Relaxed structures from a DFT study of Sb on Si's site next to interstitial F in Si (Fd-3m)

They can include metastable forms, forms that only their symmetry keeps from distorting, and reference structures, such as a clean host or a free molecule. Many lattices were held, and may come from another functional. Learned potentials proposed many of the starting structures, and made any amorphous part.

A supercell with the defect (1 F, 1 Sb and 63 Si atoms), relaxed in r2SCAN:
65
Lattice="10.8884 0 0 0 0 10.8885 0 -10.8885 0" pbc="T T T"
Si 6.205 -10.284 0.601
Si 3.326 -7.405 0.601
Si 0.666 -10.201 0.656
Si 8.854 -7.488 0.683
Si 0.665 -4.754 0.675
Si 6.122 -4.756 0.683
Si 3.409 -2.056 0.656
Si 8.856 -2.057 0.675
Si 10.211 -8.849 2.044
Si 2.019 -6.096 2.037
Si 7.499 -6.111 2.027
Si 4.761 -3.399 2.044
Si 10.182 -3.428 2.035
Si 1.989 -0.733 1.958
Si 7.515 -0.703 2.037
Sb 4.662 -8.948 2.144
Si 8.842 -10.209 3.404
Si 0.666 -7.461 3.397
Si 3.402 -4.769 3.403
Si 8.838 -4.772 3.407
Si 0.638 -2.084 3.379
Si 6.149 -2.056 3.397
Si 6.205 -7.405 3.48
Si 3.11 -10.501 3.696
F 2.099 -0.624 4.705
Si 1.989 -8.764 4.816
Si 7.514 -8.844 4.786
Si 4.767 -6.097 4.786
Si 10.201 -6.117 4.766
Si 2.043 -3.422 4.764
Si 7.493 -3.409 4.766
Si 4.847 -0.733 4.816
Si 10.19 -0.679 4.764
Si 6.149 -10.203 6.14
Si 3.407 -7.462 6.14
Si 8.855 -7.48 6.139
Si 0.681 -4.769 6.124
Si 6.13 -4.756 6.139
Si 8.841 -2.041 6.124
Si 0.637 -10.181 6.17
Si 3.43 -2.086 6.17
Si 4.761 -8.85 7.482
Si 10.181 -8.837 7.513
Si 2.039 -6.117 7.492
Si 7.49 -6.121 7.483
Si 4.774 -3.43 7.513
Si 10.213 -3.398 7.48
Si 2.041 -0.681 7.505
Si 7.494 -0.683 7.493
Si 0.665 -7.478 8.839
Si 6.123 -7.488 8.839
Si 8.849 -4.761 8.843
Si 6.132 -2.057 8.839
Si 3.401 -10.209 8.852
Si 8.839 -10.212 8.855
Si 3.398 -4.772 8.855
Si 0.681 -2.041 8.853
Si 2.02 -8.842 10.179
Si 7.499 -8.833 10.194
Si 4.778 -6.111 10.194
Si 10.209 -6.12 10.205
Si 2.039 -3.409 10.2
Si 7.49 -3.401 10.205
Si 4.769 -0.703 10.179
Si 10.201 -0.683 10.2

A supercell with the defect (1 F, 1 Sb and 63 Si atoms), relaxed in HSE06:
65
Lattice="10.8884 0 0 0 0 10.8885 0 -10.8885 0" pbc="T T T"
Si 6.203 -10.283 0.603
Si 3.328 -7.408 0.603
Si 0.665 -10.201 0.656
Si 8.854 -7.489 0.683
Si 0.665 -4.755 0.676
Si 6.122 -4.757 0.683
Si 3.409 -2.057 0.656
Si 8.856 -2.058 0.676
Si 10.211 -8.85 2.044
Si 2.02 -6.096 2.037
Si 7.5 -6.111 2.027
Si 4.761 -3.4 2.044
Si 10.184 -3.427 2.036
Si 1.992 -0.731 1.958
Si 7.514 -0.702 2.038
Sb 4.665 -8.946 2.142
Si 8.842 -10.21 3.404
Si 0.665 -7.461 3.397
Si 3.401 -4.769 3.404
Si 8.838 -4.772 3.408
Si 0.641 -2.081 3.38
Si 6.148 -2.057 3.397
Si 6.204 -7.407 3.479
Si 3.109 -10.501 3.695
F 2.099 -0.621 4.703
Si 1.991 -8.763 4.814
Si 7.514 -8.844 4.786
Si 4.767 -6.097 4.786
Si 10.201 -6.117 4.767
Si 2.043 -3.42 4.764
Si 7.493 -3.409 4.766
Si 4.844 -0.732 4.814
Si 10.19 -0.68 4.764
Si 6.148 -10.204 6.14
Si 3.407 -7.462 6.141
Si 8.855 -7.481 6.14
Si 0.681 -4.769 6.124
Si 6.13 -4.756 6.14
Si 8.841 -2.041 6.124
Si 0.64 -10.183 6.165
Si 3.426 -2.082 6.166
Si 4.761 -8.85 7.483
Si 10.184 -8.839 7.511
Si 2.039 -6.116 7.492
Si 7.489 -6.121 7.484
Si 4.772 -3.427 7.511
Si 10.213 -3.398 7.48
Si 2.041 -0.68 7.504
Si 7.494 -0.684 7.492
Si 0.665 -7.479 8.839
Si 6.122 -7.489 8.84
Si 8.849 -4.762 8.844
Si 6.132 -2.057 8.839
Si 3.401 -10.21 8.852
Si 8.839 -10.213 8.855
Si 3.398 -4.771 8.855
Si 0.68 -2.042 8.853
Si 2.02 -8.842 10.179
Si 7.499 -8.833 10.194
Si 4.778 -6.111 10.194
Si 10.209 -6.121 10.205
Si 2.039 -3.409 10.2
Si 7.49 -3.402 10.205
Si 4.769 -0.702 10.179
Si 10.201 -0.683 10.201

A supercell with the defect (1 F, 1 Sb and 63 Si atoms), relaxed in PBEsol:
65
Lattice="10.8884 0 0 0 0 10.8885 0 -10.8885 0" pbc="T T T"
Si 6.204 -10.281 0.601
Si 3.33 -7.406 0.601
Si 0.666 -10.2 0.656
Si 8.857 -7.487 0.681
Si 0.666 -4.753 0.675
Si 6.123 -4.754 0.681
Si 3.411 -2.055 0.656
Si 8.858 -2.056 0.675
Si 10.211 -8.85 2.044
Si 2.021 -6.096 2.035
Si 7.5 -6.11 2.024
Si 4.76 -3.4 2.044
Si 10.183 -3.427 2.036
Si 1.99 -0.732 1.959
Si 7.515 -0.702 2.035
Sb 4.653 -8.957 2.154
Si 8.84 -10.209 3.403
Si 0.666 -7.461 3.394
Si 3.402 -4.77 3.403
Si 8.838 -4.773 3.408
Si 0.641 -2.082 3.382
Si 6.15 -2.056 3.394
Si 6.205 -7.405 3.477
Si 3.108 -10.502 3.699
F 2.084 -0.641 4.726
Si 1.988 -8.763 4.817
Si 7.514 -8.843 4.785
Si 4.768 -6.096 4.785
Si 10.202 -6.117 4.765
Si 2.044 -3.423 4.763
Si 7.493 -3.409 4.766
Si 4.847 -0.734 4.816
Si 10.189 -0.678 4.763
Si 6.149 -10.202 6.139
Si 3.409 -7.461 6.139
Si 8.856 -7.48 6.138
Si 0.681 -4.769 6.124
Si 6.13 -4.755 6.139
Si 8.841 -2.04 6.123
Si 0.638 -10.184 6.168
Si 3.427 -2.084 6.168
Si 4.759 -8.851 7.482
Si 10.181 -8.838 7.513
Si 2.039 -6.117 7.492
Si 7.49 -6.12 7.481
Si 4.773 -3.43 7.513
Si 10.213 -3.397 7.479
Si 2.041 -0.681 7.506
Si 7.494 -0.683 7.491
Si 0.666 -7.478 8.838
Si 6.123 -7.487 8.835
Si 8.849 -4.761 8.843
Si 6.133 -2.056 8.838
Si 3.4 -10.21 8.853
Si 8.837 -10.213 8.857
Si 3.398 -4.773 8.857
Si 0.68 -2.042 8.853
Si 2.02 -8.84 10.179
Si 7.499 -8.829 10.193
Si 4.782 -6.111 10.193
Si 10.211 -6.119 10.203
Si 2.04 -3.408 10.201
Si 7.492 -3.399 10.203
Si 4.77 -0.702 10.179
Si 10.202 -0.683 10.2

A supercell with the defect (1 F, 1 Sb and 63 Si atoms), relaxed in RPBE:
65
Lattice="10.8884 0 0 0 0 10.8885 0 -10.8885 0" pbc="T T T"
Si 6.209 -10.285 0.597
Si 3.325 -7.401 0.596
Si 0.666 -10.2 0.656
Si 8.856 -7.488 0.682
Si 0.665 -4.754 0.675
Si 6.122 -4.754 0.682
Si 3.41 -2.056 0.656
Si 8.857 -2.057 0.675
Si 10.211 -8.85 2.045
Si 2.019 -6.095 2.037
Si 7.501 -6.11 2.024
Si 4.76 -3.399 2.045
Si 10.182 -3.428 2.034
Si 1.99 -0.733 1.958
Si 7.515 -0.703 2.037
Sb 4.661 -8.949 2.144
Si 8.841 -10.209 3.403
Si 0.665 -7.461 3.396
Si 3.402 -4.77 3.403
Si 8.838 -4.772 3.408
Si 0.639 -2.085 3.38
Si 6.15 -2.057 3.396
Si 6.209 -7.402 3.481
Si 3.121 -10.489 3.685
F 2.086 -0.636 4.722
Si 1.988 -8.763 4.816
Si 7.515 -8.844 4.786
Si 4.767 -6.096 4.786
Si 10.2 -6.118 4.766
Si 2.043 -3.426 4.765
Si 7.493 -3.41 4.766
Si 4.848 -0.734 4.816
Si 10.185 -0.68 4.764
Si 6.149 -10.203 6.14
Si 3.408 -7.462 6.14
Si 8.855 -7.48 6.139
Si 0.68 -4.771 6.125
Si 6.131 -4.756 6.139
Si 8.84 -2.042 6.125
Si 0.636 -10.183 6.17
Si 3.428 -2.086 6.17
Si 4.76 -8.851 7.482
Si 10.181 -8.836 7.513
Si 2.039 -6.118 7.493
Si 7.49 -6.121 7.482
Si 4.775 -3.43 7.513
Si 10.213 -3.398 7.48
Si 2.041 -0.682 7.509
Si 7.494 -0.683 7.493
Si 0.665 -7.478 8.839
Si 6.123 -7.488 8.836
Si 8.849 -4.761 8.843
Si 6.133 -2.057 8.838
Si 3.401 -10.209 8.854
Si 8.839 -10.213 8.855
Si 3.398 -4.772 8.855
Si 0.68 -2.043 8.854
Si 2.019 -8.842 10.179
Si 7.5 -8.829 10.192
Si 4.781 -6.11 10.192
Si 10.21 -6.12 10.204
Si 2.039 -3.41 10.201
Si 7.491 -3.4 10.204
Si 4.769 -0.703 10.179
Si 10.201 -0.683 10.201
